Relaxed structures from a DFT study of WF6 adsorbed on bare GaN(10-10)

They can include metastable forms and reference structures, such as a clean host or a free molecule. Learned potentials proposed many of the starting structures, and made any amorphous part.

A slab (F6Ga48N48W), relaxed in r2SCAN+rVV10 with the first 48 atoms held:
103
Lattice="10.8451 0 0 -4.9375 9.0948 0 0 0 30" pbc="T T F"
N 8.517 0.959 5
N 0.464 2.475 5
N 3.256 3.991 5
N 6.048 5.507 5
N -2.005 7.022 5
N 0.787 8.538 5
Ga 1.319 0.9 5.248
Ga 4.111 2.416 5.248
Ga 6.903 3.932 5.249
Ga -1.15 5.448 5.248
Ga 1.642 6.963 5.248
Ga 4.434 8.479 5.248
Ga 6.825 0.746 5.797
Ga -1.228 2.262 5.797
Ga 1.564 3.777 5.797
Ga 4.356 5.293 5.797
Ga -3.697 6.809 5.797
Ga -0.904 8.325 5.797
N 3.105 0.939 5.881
N 5.897 2.455 5.882
N -2.155 3.97 5.882
N 0.637 5.486 5.881
N 3.429 7.002 5.881
N -4.624 8.518 5.881
N 7.118 0.207 7.729
N -0.935 1.723 7.729
N 1.857 3.238 7.729
N 4.649 4.754 7.729
N -3.404 6.27 7.729
N -0.612 7.786 7.729
Ga -0.011 0.02 7.779
Ga 2.781 1.536 7.779
Ga 5.574 3.052 7.779
Ga -2.48 4.567 7.779
Ga 0.313 6.083 7.779
Ga 3.105 7.599 7.779
N 1.699 0.199 8.649
Ga 8.215 1.515 8.622
N 4.491 1.715 8.649
Ga 0.163 3.03 8.622
N 7.283 3.232 8.65
Ga 2.955 4.546 8.622
N -0.769 4.747 8.649
Ga 5.747 6.062 8.622
N 2.023 6.262 8.649
Ga -2.306 7.577 8.622
N 4.815 7.778 8.649
Ga 0.486 9.093 8.622
Ga 1.396 0.758 10.51
N 8.517 0.957 10.478
Ga 4.191 2.273 10.508
N 0.455 2.472 10.49
Ga 6.973 3.801 10.489
N 3.261 3.986 10.473
Ga -1.07 5.307 10.501
N 6.047 5.508 10.47
Ga 1.72 6.826 10.504
N -2.014 7.014 10.486
Ga 4.513 8.338 10.505
N 0.786 8.542 10.485
Ga 1.551 3.808 11.346
Ga 4.339 5.34 11.348
Ga 6.824 0.766 11.365
N 3.099 0.962 11.395
Ga 9.594 2.269 11.375
N 5.912 2.484 11.412
N 8.662 3.978 11.397
N 0.626 5.511 11.384
Ga 7.107 6.846 11.367
N 3.411 7.037 11.392
Ga -0.927 8.349 11.354
N -4.644 8.554 11.4
N 7.133 0.193 13.246
N 1.886 3.196 13.24
Ga -2.407 4.621 13.232
N 4.658 4.729 13.188
N 7.424 6.243 13.231
Ga 2.807 1.49 13.328
N 9.894 1.684 13.274
Ga 5.532 3.03 13.265
Ga 0.351 6.051 13.317
Ga 3.152 7.556 13.334
N -0.604 7.746 13.254
Ga 5.911 9.046 13.346
Ga 5.352 0.116 13.889
Ga 0.108 3.137 13.872
Ga 2.891 4.678 13.873
Ga -2.394 7.693 13.905
N 1.707 0.191 14.117
Ga 8.193 1.509 14.081
N 4.518 1.708 14.102
N -0.74 4.714 14.051
Ga 5.675 6.122 14.075
N 2.036 6.255 14.108
N 4.826 7.75 14.142
N 7.305 3.313 14.245
F 5.775 4.937 15.655
F -2.765 5.353 15.847
F 7.922 1.487 15.932
W 7.34 3.643 16.16
F 5.87 2.612 16.551
F -1.808 3.337 16.791
F 6.927 4.391 17.823
